Relaxed structures from a DFT study of an adlayer of atomic Cl on Sc/Si-terminated ScSi(010) (axes c < a < b)

They can include metastable forms and reference structures, such as a clean host or a free molecule. Learned potentials proposed many of the starting structures, and made any amorphous part.

A slab (ClSc32Si32), relaxed in rev-vdW-DF2 with the first 32 atoms held:
65
Lattice="10.8048 0 0 -0.896 10.7675 0 0 0 22.5" pbc="T T F"
Sc 0.619 0.673 6
Sc 6.022 0.673 6
Sc 3.096 3.365 6
Sc 8.499 3.365 6
Sc 0.171 6.057 6
Sc 5.574 6.057 6
Sc 2.648 8.749 6
Sc 8.051 8.749 6
Si 3.321 0.673 6.562
Si 8.723 0.673 6.562
Si 0.395 3.365 6.562
Si 5.798 3.365 6.562
Si 2.873 6.057 6.562
Si 8.275 6.057 6.562
Si -0.053 8.749 6.562
Si 5.35 8.749 6.562
Si 4.559 2.019 8.182
Si 9.961 2.019 8.182
Si 1.634 4.711 8.182
Si 7.036 4.711 8.182
Si 4.111 7.403 8.182
Si 9.514 7.403 8.182
Si 1.186 10.095 8.182
Si 6.588 10.095 8.182
Sc 1.858 2.019 8.744
Sc 7.26 2.019 8.744
Sc 4.335 4.711 8.744
Sc 9.738 4.711 8.744
Sc 1.41 7.403 8.744
Sc 6.812 7.403 8.744
Sc 3.887 10.095 8.744
Sc 9.289 10.095 8.744
Sc 9.977 2.005 10.924
Sc 1.636 4.71 10.94
Sc 4.099 7.414 10.925
Sc 1.188 10.093 10.937
Sc 6.59 10.094 10.94
Sc 4.573 2.031 10.955
Sc 7.038 4.71 10.951
Sc 9.503 7.388 10.955
Si 1.878 2.021 11.506
Si 7.267 2.014 11.494
Si 4.334 4.713 11.494
Si 9.745 4.706 11.495
Si 1.395 7.399 11.505
Si 6.811 7.406 11.494
Si 3.892 10.111 11.506
Si 9.291 10.076 11.506
Si 8.557 3.314 13.067
Si 5.521 6.106 13.066
Si 0.635 0.66 13.157
Si 6.033 0.708 13.177
Si 3.134 3.376 13.176
Si 0.14 6.044 13.175
Si 8.045 8.713 13.176
Si 2.638 8.76 13.157
Sc 3.334 0.685 13.591
Sc 8.741 0.658 13.575
Sc 0.415 3.351 13.576
Sc 2.859 6.07 13.575
Sc -0.06 8.736 13.59
Sc 5.338 8.764 13.576
Sc 5.899 3.472 13.738
Sc 8.179 5.948 13.737
Cl 7.036 4.714 15.748

A slab (ClSc32Si32), relaxed in rev-vdW-DF2 with the first 32 atoms held:
65
Lattice="10.8048 0 0 -0.896 10.7675 0 0 0 22.5" pbc="T T F"
Sc 0.619 0.673 6
Sc 6.022 0.673 6
Sc 3.096 3.365 6
Sc 8.499 3.365 6
Sc 0.171 6.057 6
Sc 5.574 6.057 6
Sc 2.648 8.749 6
Sc 8.051 8.749 6
Si 3.321 0.673 6.562
Si 8.723 0.673 6.562
Si 0.395 3.365 6.562
Si 5.798 3.365 6.562
Si 2.873 6.057 6.562
Si 8.275 6.057 6.562
Si -0.053 8.749 6.562
Si 5.35 8.749 6.562
Si 4.559 2.019 8.182
Si 9.961 2.019 8.182
Si 1.634 4.711 8.182
Si 7.036 4.711 8.182
Si 4.111 7.403 8.182
Si 9.514 7.403 8.182
Si 1.186 10.095 8.182
Si 6.588 10.095 8.182
Sc 1.858 2.019 8.744
Sc 7.26 2.019 8.744
Sc 4.335 4.711 8.744
Sc 9.738 4.711 8.744
Sc 1.41 7.403 8.744
Sc 6.812 7.403 8.744
Sc 3.887 10.095 8.744
Sc 9.289 10.095 8.744
Sc 4.563 2.02 10.943
Sc 9.964 2.018 10.934
Sc 1.635 4.707 10.934
Sc 7.04 4.711 10.94
Sc 4.114 7.403 10.934
Sc 9.513 7.399 10.94
Sc 1.185 10.09 10.942
Sc 6.588 10.092 10.934
Si 1.864 2.013 11.514
Si 7.26 2.015 11.493
Si 4.336 4.707 11.493
Si 9.74 4.708 11.5
Si 1.413 7.403 11.493
Si 6.813 7.402 11.5
Si 3.885 10.097 11.514
Si 9.294 10.094 11.493
Si 0.609 0.672 13.135
Si 6.035 0.67 13.135
Si 3.096 3.375 13.135
Si 2.652 8.736 13.135
Si 8.497 3.363 13.158
Si 0.174 6.059 13.158
Si 5.575 6.051 13.158
Si 8.056 8.748 13.158
Sc 8.724 0.671 13.573
Sc 0.397 3.364 13.585
Sc 5.791 3.353 13.596
Sc 2.875 6.055 13.573
Sc 8.277 6.055 13.579
Sc 5.352 8.746 13.585
Sc -0.042 8.756 13.596
Sc 3.321 0.671 13.768
Cl 3.321 0.675 16.133

A slab (ClSc32Si32), relaxed in rev-vdW-DF2 with the first 32 atoms held:
65
Lattice="10.8048 0 0 -0.896 10.7675 0 0 0 22.5" pbc="T T F"
Sc 0.619 0.673 6
Sc 6.022 0.673 6
Sc 3.096 3.365 6
Sc 8.499 3.365 6
Sc 0.171 6.057 6
Sc 5.574 6.057 6
Sc 2.648 8.749 6
Sc 8.051 8.749 6
Si 3.321 0.673 6.562
Si 8.723 0.673 6.562
Si 0.395 3.365 6.562
Si 5.798 3.365 6.562
Si 2.873 6.057 6.562
Si 8.275 6.057 6.562
Si -0.053 8.749 6.562
Si 5.35 8.749 6.562
Si 4.559 2.019 8.182
Si 9.961 2.019 8.182
Si 1.634 4.711 8.182
Si 7.036 4.711 8.182
Si 4.111 7.403 8.182
Si 9.514 7.403 8.182
Si 1.186 10.095 8.182
Si 6.588 10.095 8.182
Sc 1.858 2.019 8.744
Sc 7.26 2.019 8.744
Sc 4.335 4.711 8.744
Sc 9.738 4.711 8.744
Sc 1.41 7.403 8.744
Sc 6.812 7.403 8.744
Sc 3.887 10.095 8.744
Sc 9.289 10.095 8.744
Sc 4.561 2.02 10.934
Sc 9.963 2.021 10.942
Sc 1.636 4.713 10.94
Sc 7.035 4.71 10.934
Sc 4.109 7.401 10.94
Sc 9.515 7.405 10.934
Sc 1.184 10.093 10.934
Sc 6.587 10.093 10.942
Si 1.855 2.017 11.493
Si 7.264 2.016 11.515
Si 4.336 4.71 11.499
Si 9.736 4.708 11.493
Si 1.409 7.403 11.499
Si 6.814 7.406 11.493
Si 3.89 10.097 11.493
Si 9.285 10.099 11.516
Si 0.631 0.671 13.134
Si 6.011 0.675 13.136
Si 8.496 3.377 13.133
Si 8.053 8.739 13.136
Si 3.092 3.364 13.158
Si 0.17 6.052 13.158
Si 5.574 6.061 13.158
Si 2.653 8.75 13.158
Sc 3.321 0.673 13.573
Sc 0.386 3.355 13.597
Sc 5.795 3.368 13.585
Sc 2.872 6.057 13.579
Sc 8.275 6.057 13.573
Sc -0.05 8.746 13.585
Sc 5.358 8.758 13.596
Sc 8.724 0.676 13.77
Cl 8.743 0.711 16.134

A slab (ClSc32Si32), relaxed in rev-vdW-DF2 with the first 32 atoms held:
65
Lattice="10.8048 0 0 -0.896 10.7675 0 0 0 22.5" pbc="T T F"
Sc 0.619 0.673 6
Sc 6.022 0.673 6
Sc 3.096 3.365 6
Sc 8.499 3.365 6
Sc 0.171 6.057 6
Sc 5.574 6.057 6
Sc 2.648 8.749 6
Sc 8.051 8.749 6
Si 3.321 0.673 6.562
Si 8.723 0.673 6.562
Si 0.395 3.365 6.562
Si 5.798 3.365 6.562
Si 2.873 6.057 6.562
Si 8.275 6.057 6.562
Si -0.053 8.749 6.562
Si 5.35 8.749 6.562
Si 4.559 2.019 8.182
Si 9.961 2.019 8.182
Si 1.634 4.711 8.182
Si 7.036 4.711 8.182
Si 4.111 7.403 8.182
Si 9.514 7.403 8.182
Si 1.186 10.095 8.182
Si 6.588 10.095 8.182
Sc 1.858 2.019 8.744
Sc 7.26 2.019 8.744
Sc 4.335 4.711 8.744
Sc 9.738 4.711 8.744
Sc 1.41 7.403 8.744
Sc 6.812 7.403 8.744
Sc 3.887 10.095 8.744
Sc 9.289 10.095 8.744
Sc 4.558 2.017 10.934
Sc 9.963 2.021 10.94
Sc 1.632 4.709 10.94
Sc 7.038 4.713 10.934
Sc 4.109 7.401 10.942
Sc 9.512 7.401 10.934
Sc 1.188 10.096 10.934
Sc 6.59 10.097 10.942
Si 1.859 2.018 11.499
Si 7.259 2.016 11.493
Si 4.337 4.713 11.493
Si 9.737 4.711 11.499
Si 1.412 7.405 11.493
Si 6.808 7.406 11.515
Si 3.891 10.091 11.515
Si 9.287 10.093 11.493
Si 6.019 0.684 13.135
Si 5.576 6.046 13.135
Si 8.062 8.747 13.135
Si 2.637 8.75 13.135
Si 0.615 0.672 13.158
Si 3.097 3.369 13.158
Si 8.498 3.36 13.158
Si 0.176 6.058 13.158
Sc 3.318 0.675 13.585
Sc 8.714 0.663 13.596
Sc 0.395 3.365 13.58
Sc 5.798 3.365 13.573
Sc 2.881 6.067 13.597
Sc 8.278 6.054 13.585
Sc -0.053 8.749 13.573
Sc 5.349 8.748 13.77
Cl 5.346 8.747 16.135

A slab (ClSc32Si32), relaxed in rev-vdW-DF2 with the first 32 atoms held:
65
Lattice="10.8048 0 0 -0.896 10.7675 0 0 0 22.5" pbc="T T F"
Sc 0.619 0.673 6
Sc 6.022 0.673 6
Sc 3.096 3.365 6
Sc 8.499 3.365 6
Sc 0.171 6.057 6
Sc 5.574 6.057 6
Sc 2.648 8.749 6
Sc 8.051 8.749 6
Si 3.321 0.673 6.562
Si 8.723 0.673 6.562
Si 0.395 3.365 6.562
Si 5.798 3.365 6.562
Si 2.873 6.057 6.562
Si 8.275 6.057 6.562
Si -0.053 8.749 6.562
Si 5.35 8.749 6.562
Si 4.559 2.019 8.182
Si 9.961 2.019 8.182
Si 1.634 4.711 8.182
Si 7.036 4.711 8.182
Si 4.111 7.403 8.182
Si 9.514 7.403 8.182
Si 1.186 10.095 8.182
Si 6.588 10.095 8.182
Sc 1.858 2.019 8.744
Sc 7.26 2.019 8.744
Sc 4.335 4.711 8.744
Sc 9.738 4.711 8.744
Sc 1.41 7.403 8.744
Sc 6.812 7.403 8.744
Sc 3.887 10.095 8.744
Sc 9.289 10.095 8.744
Sc 4.6 2.012 10.943
Sc 9.977 2.022 10.932
Sc 1.634 4.742 10.943
Sc 7.046 4.669 10.943
Sc 4.079 7.399 10.943
Sc 9.508 7.389 10.932
Sc 1.197 10.1 10.932
Sc 6.585 10.078 10.932
Si 1.888 2.039 11.445
Si 6.794 7.37 11.445
Si 7.298 1.983 11.539
Si 4.34 4.705 11.492
Si 9.743 4.705 11.52
Si 1.383 7.427 11.539
Si 3.892 10.089 11.52
Si 9.294 10.089 11.518
Si 0.686 0.736 13.047
Si 7.994 8.676 13.047
Si 3.108 3.367 13.146
Si 5.572 6.045 13.146
Si 6.07 0.652 13.195
Si 8.523 3.318 13.195
Si 0.157 6.094 13.195
Si 2.609 8.759 13.195
Sc 3.341 0.689 13.572
Sc 0.421 3.377 13.571
Sc 5.804 3.358 13.579
Sc 8.26 6.035 13.572
Sc 2.876 6.053 13.579
Sc 5.34 8.722 13.572
Sc 8.849 0.557 13.746
Sc -0.169 8.855 13.748
Cl 9.297 10.087 15.725

A slab (Cl4Sc32Si32), relaxed in rev-vdW-DF2 with the first 32 atoms held:
68
Lattice="10.8048 0 0 -0.896 10.7675 0 0 0 22.5" pbc="T T F"
Sc 0.619 0.673 6
Sc 6.022 0.673 6
Sc 3.096 3.365 6
Sc 8.499 3.365 6
Sc 0.171 6.057 6
Sc 5.574 6.057 6
Sc 2.648 8.749 6
Sc 8.051 8.749 6
Si 3.321 0.673 6.562
Si 8.723 0.673 6.562
Si 0.395 3.365 6.562
Si 5.798 3.365 6.562
Si 2.873 6.057 6.562
Si 8.275 6.057 6.562
Si -0.053 8.749 6.562
Si 5.35 8.749 6.562
Si 4.559 2.019 8.182
Si 9.961 2.019 8.182
Si 1.634 4.711 8.182
Si 7.036 4.711 8.182
Si 4.111 7.403 8.182
Si 9.514 7.403 8.182
Si 1.186 10.095 8.182
Si 6.588 10.095 8.182
Sc 1.858 2.019 8.744
Sc 7.26 2.019 8.744
Sc 4.335 4.711 8.744
Sc 9.738 4.711 8.744
Sc 1.41 7.403 8.744
Sc 6.812 7.403 8.744
Sc 3.887 10.095 8.744
Sc 9.289 10.095 8.744
Sc 4.559 2.019 10.926
Sc 1.634 4.711 10.926
Sc 9.513 7.403 10.926
Sc 6.588 10.095 10.926
Sc 9.961 2.019 10.972
Sc 7.036 4.711 10.972
Sc 4.111 7.403 10.972
Sc 1.186 10.095 10.972
Si 1.836 1.995 11.5
Si 7.283 2.043 11.5
Si 4.357 4.735 11.501
Si 9.715 4.686 11.5
Si 1.432 7.427 11.501
Si 6.79 7.378 11.5
Si 3.865 10.07 11.5
Si 9.312 10.119 11.501
Si 6.022 0.673 12.967
Si 3.096 3.365 12.967
Si 0.171 6.057 12.967
Si 8.051 8.749 12.967
Si 0.619 0.673 13.214
Si 8.499 3.365 13.214
Si 5.573 6.057 13.214
Si 2.648 8.749 13.214
Sc 8.628 0.57 13.77
Sc 3.416 0.776 13.77
Sc 5.703 3.261 13.77
Sc 0.49 3.468 13.77
Sc 2.777 5.953 13.77
Sc 8.37 6.16 13.77
Sc -0.148 8.645 13.77
Sc 5.445 8.852 13.77
Cl 4.56 2.018 15.709
Cl 1.634 4.711 15.709
Cl 9.514 7.402 15.709
Cl 6.588 10.094 15.709

A slab (Cl4Sc32Si32), relaxed in rev-vdW-DF2 with the first 32 atoms held:
68
Lattice="10.8048 0 0 -0.896 10.7675 0 0 0 22.5" pbc="T T F"
Sc 0.619 0.673 6
Sc 6.022 0.673 6
Sc 3.096 3.365 6
Sc 8.499 3.365 6
Sc 0.171 6.057 6
Sc 5.574 6.057 6
Sc 2.648 8.749 6
Sc 8.051 8.749 6
Si 3.321 0.673 6.562
Si 8.723 0.673 6.562
Si 0.395 3.365 6.562
Si 5.798 3.365 6.562
Si 2.873 6.057 6.562
Si 8.275 6.057 6.562
Si -0.053 8.749 6.562
Si 5.35 8.749 6.562
Si 4.559 2.019 8.182
Si 9.961 2.019 8.182
Si 1.634 4.711 8.182
Si 7.036 4.711 8.182
Si 4.111 7.403 8.182
Si 9.514 7.403 8.182
Si 1.186 10.095 8.182
Si 6.588 10.095 8.182
Sc 1.858 2.019 8.744
Sc 7.26 2.019 8.744
Sc 4.335 4.711 8.744
Sc 9.738 4.711 8.744
Sc 1.41 7.403 8.744
Sc 6.812 7.403 8.744
Sc 3.887 10.095 8.744
Sc 9.289 10.095 8.744
Sc 1.635 4.71 10.936
Sc 7.037 4.71 10.936
Sc 1.187 10.094 10.936
Sc 6.589 10.094 10.936
Sc 4.56 2.018 10.95
Sc 9.962 2.018 10.95
Sc 4.112 7.402 10.951
Sc 9.514 7.402 10.95
Si 1.859 2.018 11.504
Si 7.261 2.018 11.504
Si 4.336 4.71 11.504
Si 9.738 4.71 11.504
Si 1.411 7.402 11.504
Si 6.813 7.402 11.504
Si 3.888 10.094 11.504
Si 9.291 10.094 11.504
Si 0.687 0.61 13.087
Si 6.09 0.61 13.086
Si 3.03 3.426 13.086
Si 8.433 3.425 13.086
Si 0.239 5.994 13.087
Si 5.641 5.994 13.087
Si 2.582 8.81 13.087
Si 7.985 8.809 13.087
Sc 3.419 0.778 13.771
Sc 8.821 0.778 13.771
Sc 0.299 3.258 13.771
Sc 5.701 3.258 13.771
Sc 2.971 6.162 13.771
Sc 8.373 6.162 13.771
Sc -0.149 8.642 13.771
Sc 5.253 8.642 13.771
Cl 4.558 2.02 15.739
Cl 9.961 2.021 15.741
Cl 4.109 7.403 15.74
Cl 9.512 7.401 15.741

A slab (Cl4Sc32Si32), relaxed in rev-vdW-DF2 with the first 32 atoms held:
68
Lattice="10.8048 0 0 -0.896 10.7675 0 0 0 22.5" pbc="T T F"
Sc 0.619 0.673 6
Sc 6.022 0.673 6
Sc 3.096 3.365 6
Sc 8.499 3.365 6
Sc 0.171 6.057 6
Sc 5.574 6.057 6
Sc 2.648 8.749 6
Sc 8.051 8.749 6
Si 3.321 0.673 6.562
Si 8.723 0.673 6.562
Si 0.395 3.365 6.562
Si 5.798 3.365 6.562
Si 2.873 6.057 6.562
Si 8.275 6.057 6.562
Si -0.053 8.749 6.562
Si 5.35 8.749 6.562
Si 4.559 2.019 8.182
Si 9.961 2.019 8.182
Si 1.634 4.711 8.182
Si 7.036 4.711 8.182
Si 4.111 7.403 8.182
Si 9.514 7.403 8.182
Si 1.186 10.095 8.182
Si 6.588 10.095 8.182
Sc 1.858 2.019 8.744
Sc 7.26 2.019 8.744
Sc 4.335 4.711 8.744
Sc 9.738 4.711 8.744
Sc 1.41 7.403 8.744
Sc 6.812 7.403 8.744
Sc 3.887 10.095 8.744
Sc 9.289 10.095 8.744
Sc 9.976 2.034 10.925
Sc 7.052 4.699 10.94
Sc 4.098 7.387 10.941
Sc 1.174 10.108 10.941
Sc 4.571 2.005 10.955
Sc 1.651 4.728 10.966
Sc 9.5 7.412 10.955
Sc 6.571 10.075 10.957
Si 1.876 2.04 11.507
Si 7.263 1.998 11.522
Si 4.341 4.679 11.46
Si 9.758 4.729 11.507
Si 1.379 7.405 11.46
Si 6.818 7.405 11.509
Si 3.89 10.099 11.509
Si 9.269 10.094 11.522
Si 5.541 6.033 12.987
Si 2.629 8.713 12.987
Si 0.575 0.756 13.074
Si 3.184 3.338 13.105
Si 8.586 3.326 13.074
Si 0.138 6.141 13.105
Si 5.999 0.651 13.204
Si 8.032 8.723 13.204
Sc 8.72 0.668 13.617
Sc 3.226 0.563 13.772
Sc 5.925 3.441 13.77
Sc 0.51 3.489 13.784
Sc 8.174 5.953 13.772
Sc 5.239 8.627 13.779
Sc 0.013 8.881 13.77
Sc 2.875 6.059 13.921
Cl 7.031 4.707 15.725
Cl 4.171 7.467 15.743
Cl 1.184 10.09 15.726
Cl 1.553 4.622 15.777

A slab (Cl4Sc32Si32), relaxed in rev-vdW-DF2 with the first 32 atoms held:
68
Lattice="10.8048 0 0 -0.896 10.7675 0 0 0 22.5" pbc="T T F"
Sc 0.619 0.673 6
Sc 6.022 0.673 6
Sc 3.096 3.365 6
Sc 8.499 3.365 6
Sc 0.171 6.057 6
Sc 5.574 6.057 6
Sc 2.648 8.749 6
Sc 8.051 8.749 6
Si 3.321 0.673 6.562
Si 8.723 0.673 6.562
Si 0.395 3.365 6.562
Si 5.798 3.365 6.562
Si 2.873 6.057 6.562
Si 8.275 6.057 6.562
Si -0.053 8.749 6.562
Si 5.35 8.749 6.562
Si 4.559 2.019 8.182
Si 9.961 2.019 8.182
Si 1.634 4.711 8.182
Si 7.036 4.711 8.182
Si 4.111 7.403 8.182
Si 9.514 7.403 8.182
Si 1.186 10.095 8.182
Si 6.588 10.095 8.182
Sc 1.858 2.019 8.744
Sc 7.26 2.019 8.744
Sc 4.335 4.711 8.744
Sc 9.738 4.711 8.744
Sc 1.41 7.403 8.744
Sc 6.812 7.403 8.744
Sc 3.887 10.095 8.744
Sc 9.289 10.095 8.744
Sc 4.545 2.002 10.925
Sc 9.951 2.033 10.947
Sc 1.635 4.705 10.947
Sc 7.041 4.714 10.945
Sc 4.128 7.391 10.947
Sc 9.529 7.418 10.932
Sc 6.585 10.094 10.947
Sc 1.184 10.091 10.952
Si 1.843 2.011 11.494
Si 7.258 2.026 11.51
Si 4.345 4.707 11.51
Si 9.733 4.712 11.527
Si 1.432 7.403 11.48
Si 6.816 7.397 11.528
Si 3.883 10.076 11.494
Si 9.29 10.115 11.48
Si 0.16 6.124 13.045
Si 8.121 8.741 13.046
Si 0.541 0.735 13.09
Si 5.944 0.702 13.072
Si 3.134 3.288 13.072
Si 2.719 8.673 13.09
Si 8.515 3.345 13.169
Si 5.554 6.069 13.169
Sc 5.798 3.363 13.62
Sc 3.215 0.556 13.764
Sc 8.609 0.588 13.77
Sc 0.483 3.485 13.784
Sc 2.799 5.934 13.77
Sc 8.298 6.08 13.787
Sc 0.034 8.841 13.794
Sc 5.464 8.845 13.785
Cl 1.661 4.718 15.732
Cl 1.193 10.101 15.738
Cl 6.595 10.122 15.732
Cl 8.493 6.29 16.096

A slab (Cl6Sc32Si32), relaxed in rev-vdW-DF2 with the first 32 atoms held:
70
Lattice="10.8048 0 0 -0.896 10.7675 0 0 0 22.5" pbc="T T F"
Sc 0.619 0.673 6
Sc 6.022 0.673 6
Sc 3.096 3.365 6
Sc 8.499 3.365 6
Sc 0.171 6.057 6
Sc 5.574 6.057 6
Sc 2.648 8.749 6
Sc 8.051 8.749 6
Si 3.321 0.673 6.562
Si 8.723 0.673 6.562
Si 0.395 3.365 6.562
Si 5.798 3.365 6.562
Si 2.873 6.057 6.562
Si 8.275 6.057 6.562
Si -0.053 8.749 6.562
Si 5.35 8.749 6.562
Si 4.559 2.019 8.182
Si 9.961 2.019 8.182
Si 1.634 4.711 8.182
Si 7.036 4.711 8.182
Si 4.111 7.403 8.182
Si 9.514 7.403 8.182
Si 1.186 10.095 8.182
Si 6.588 10.095 8.182
Sc 1.858 2.019 8.744
Sc 7.26 2.019 8.744
Sc 4.335 4.711 8.744
Sc 9.738 4.711 8.744
Sc 1.41 7.403 8.744
Sc 6.812 7.403 8.744
Sc 3.887 10.095 8.744
Sc 9.289 10.095 8.744
Sc 7.036 4.71 10.949
Sc 6.588 10.094 10.949
Sc 4.555 1.988 10.963
Sc 9.966 2.05 10.963
Sc 1.634 4.711 10.963
Sc 4.107 7.371 10.963
Sc 9.518 7.434 10.963
Sc 1.186 10.094 10.963
Si 1.858 2.019 11.444
Si 1.41 7.403 11.444
Si 7.26 2.018 11.534
Si 4.345 4.686 11.497
Si 9.728 4.735 11.497
Si 6.812 7.402 11.534
Si 3.897 10.07 11.497
Si 9.28 10.119 11.497
Si 0.653 0.7 13.028
Si 3.063 3.338 13.028
Si 0.205 6.083 13.028
Si 2.615 8.721 13.028
Si 6.054 0.593 13.111
Si 8.466 3.444 13.11
Si 5.606 5.976 13.111
Si 8.018 8.828 13.11
Sc 8.82 0.8 13.814
Sc 5.701 3.237 13.814
Sc 8.372 6.184 13.814
Sc 5.253 8.62 13.814
Sc 3.324 0.648 13.965
Sc 0.391 3.389 13.965
Sc 2.876 6.032 13.965
Sc -0.057 8.772 13.965
Cl 9.88 1.917 15.773
Cl 4.636 2.124 15.773
Cl 1.631 4.712 15.779
Cl 9.431 7.301 15.773
Cl 4.188 7.507 15.773
Cl 1.184 10.096 15.779

A slab (Cl6Sc32Si32), relaxed in rev-vdW-DF2 with the first 32 atoms held:
70
Lattice="10.8048 0 0 -0.896 10.7675 0 0 0 22.5" pbc="T T F"
Sc 0.619 0.673 6
Sc 6.022 0.673 6
Sc 3.096 3.365 6
Sc 8.499 3.365 6
Sc 0.171 6.057 6
Sc 5.574 6.057 6
Sc 2.648 8.749 6
Sc 8.051 8.749 6
Si 3.321 0.673 6.562
Si 8.723 0.673 6.562
Si 0.395 3.365 6.562
Si 5.798 3.365 6.562
Si 2.873 6.057 6.562
Si 8.275 6.057 6.562
Si -0.053 8.749 6.562
Si 5.35 8.749 6.562
Si 4.559 2.019 8.182
Si 9.961 2.019 8.182
Si 1.634 4.711 8.182
Si 7.036 4.711 8.182
Si 4.111 7.403 8.182
Si 9.514 7.403 8.182
Si 1.186 10.095 8.182
Si 6.588 10.095 8.182
Sc 1.858 2.019 8.744
Sc 7.26 2.019 8.744
Sc 4.335 4.711 8.744
Sc 9.738 4.711 8.744
Sc 1.41 7.403 8.744
Sc 6.812 7.403 8.744
Sc 3.887 10.095 8.744
Sc 9.289 10.095 8.744
Sc 9.962 2.019 10.935
Sc 4.111 7.403 10.935
Sc 4.559 2.019 10.995
Sc 1.634 4.711 10.951
Sc 7.036 4.711 10.956
Sc 9.513 7.403 10.995
Sc 1.186 10.095 10.956
Sc 6.588 10.095 10.951
Si 1.866 2.036 11.494
Si 7.252 2.002 11.494
Si 4.319 4.702 11.494
Si 9.754 4.72 11.494
Si 1.402 7.386 11.494
Si 6.82 7.42 11.494
Si 3.904 10.104 11.494
Si 9.273 10.085 11.494
Si 0.651 0.644 13.009
Si 8.467 3.394 13.009
Si 5.605 6.028 13.01
Si 2.617 8.777 13.009
Si 6.057 0.64 13.125
Si 3.061 3.398 13.125
Si 0.207 6.024 13.125
Si 8.015 8.781 13.125
Sc 8.822 0.781 13.794
Sc 0.296 3.257 13.795
Sc 2.972 6.165 13.795
Sc 5.25 8.641 13.795
Sc 3.324 0.676 13.978
Sc 5.794 3.361 13.98
Sc 8.278 6.061 13.98
Sc -0.056 8.745 13.978
Cl 9.962 2.021 15.719
Cl 4.112 7.4 15.719
Cl 4.56 2.019 15.806
Cl 7.036 4.711 15.773
Cl 9.514 7.402 15.806
Cl 1.186 10.094 15.772

A slab (Cl6Sc32Si32), relaxed in rev-vdW-DF2 with the first 32 atoms held:
70
Lattice="10.8048 0 0 -0.896 10.7675 0 0 0 22.5" pbc="T T F"
Sc 0.619 0.673 6
Sc 6.022 0.673 6
Sc 3.096 3.365 6
Sc 8.499 3.365 6
Sc 0.171 6.057 6
Sc 5.574 6.057 6
Sc 2.648 8.749 6
Sc 8.051 8.749 6
Si 3.321 0.673 6.562
Si 8.723 0.673 6.562
Si 0.395 3.365 6.562
Si 5.798 3.365 6.562
Si 2.873 6.057 6.562
Si 8.275 6.057 6.562
Si -0.053 8.749 6.562
Si 5.35 8.749 6.562
Si 4.559 2.019 8.182
Si 9.961 2.019 8.182
Si 1.634 4.711 8.182
Si 7.036 4.711 8.182
Si 4.111 7.403 8.182
Si 9.514 7.403 8.182
Si 1.186 10.095 8.182
Si 6.588 10.095 8.182
Sc 1.858 2.019 8.744
Sc 7.26 2.019 8.744
Sc 4.335 4.711 8.744
Sc 9.738 4.711 8.744
Sc 1.41 7.403 8.744
Sc 6.812 7.403 8.744
Sc 3.887 10.095 8.744
Sc 9.289 10.095 8.744
Sc 9.945 2 10.949
Sc 7.019 4.693 10.949
Sc 4.129 7.421 10.949
Sc 1.203 10.113 10.949
Sc 4.547 2.03 10.979
Sc 1.62 4.724 10.967
Sc 9.528 7.39 10.967
Sc 6.601 10.084 10.979
Si 7.24 1.997 11.447
Si 3.908 10.117 11.447
Si 1.853 2.048 11.494
Si 4.306 4.713 11.494
Si 9.739 4.712 11.538
Si 1.409 7.402 11.537
Si 6.842 7.401 11.494
Si 9.295 10.066 11.494
Si 0.619 0.673 13.011
Si 6.022 0.674 13.044
Si 8.445 3.306 13.014
Si 5.574 6.057 13.011
Si 2.703 8.807 13.014
Si 3.044 3.413 13.124
Si 8.103 8.701 13.124
Si 0.172 6.057 13.216
Sc 0.276 3.266 13.809
Sc 8.186 5.929 13.808
Sc 2.962 6.185 13.809
Sc 0.067 8.848 13.808
Sc 8.726 0.647 13.969
Sc 3.318 0.7 13.969
Sc 5.771 3.366 13.968
Sc 5.377 8.748 13.968
Cl 4.563 2.017 15.795
Cl 10.043 2.106 15.753
Cl 7.117 4.801 15.753
Cl 4.033 7.314 15.753
Cl 1.104 10.008 15.753
Cl 6.585 10.098 15.795

A slab (Cl8Sc32Si32), relaxed in rev-vdW-DF2 with the first 32 atoms held:
72
Lattice="10.8048 0 0 -0.896 10.7675 0 0 0 22.5" pbc="T T F"
Sc 0.619 0.673 6
Sc 6.022 0.673 6
Sc 3.096 3.365 6
Sc 8.499 3.365 6
Sc 0.171 6.057 6
Sc 5.574 6.057 6
Sc 2.648 8.749 6
Sc 8.051 8.749 6
Si 3.321 0.673 6.562
Si 8.723 0.673 6.562
Si 0.395 3.365 6.562
Si 5.798 3.365 6.562
Si 2.873 6.057 6.562
Si 8.275 6.057 6.562
Si -0.053 8.749 6.562
Si 5.35 8.749 6.562
Si 4.559 2.019 8.182
Si 9.961 2.019 8.182
Si 1.634 4.711 8.182
Si 7.036 4.711 8.182
Si 4.111 7.403 8.182
Si 9.514 7.403 8.182
Si 1.186 10.095 8.182
Si 6.588 10.095 8.182
Sc 1.858 2.019 8.744
Sc 7.26 2.019 8.744
Sc 4.335 4.711 8.744
Sc 9.738 4.711 8.744
Sc 1.41 7.403 8.744
Sc 6.812 7.403 8.744
Sc 3.887 10.095 8.744
Sc 9.289 10.095 8.744
Sc 4.559 2.019 10.973
Sc 9.961 2.019 10.973
Sc 1.633 4.711 10.973
Sc 7.036 4.711 10.974
Sc 4.111 7.403 10.973
Sc 9.513 7.403 10.974
Sc 1.185 10.095 10.973
Sc 6.588 10.095 10.973
Si 1.858 2.019 11.485
Si 7.26 2.019 11.486
Si 4.335 4.711 11.486
Si 9.738 4.711 11.486
Si 1.41 7.403 11.486
Si 6.812 7.403 11.486
Si 3.887 10.095 11.486
Si 9.289 10.095 11.485
Si 0.618 0.674 13.046
Si 6.021 0.674 13.046
Si 3.095 3.366 13.046
Si 8.498 3.366 13.046
Si 0.171 6.058 13.046
Si 5.573 6.058 13.046
Si 2.647 8.75 13.046
Si 8.05 8.75 13.046
Sc 3.319 0.674 14
Sc 8.722 0.674 14.001
Sc 0.394 3.365 14.001
Sc 5.796 3.365 14.002
Sc 2.871 6.057 14.001
Sc 8.274 6.058 14.002
Sc 5.349 8.75 14.002
Sc -0.053 8.75 14.001
Cl 4.559 2.021 15.782
Cl 9.961 2.018 15.782
Cl 1.633 4.712 15.782
Cl 7.035 4.712 15.782
Cl 4.109 7.405 15.782
Cl 9.512 7.403 15.782
Cl 1.185 10.095 15.782
Cl 6.588 10.095 15.783
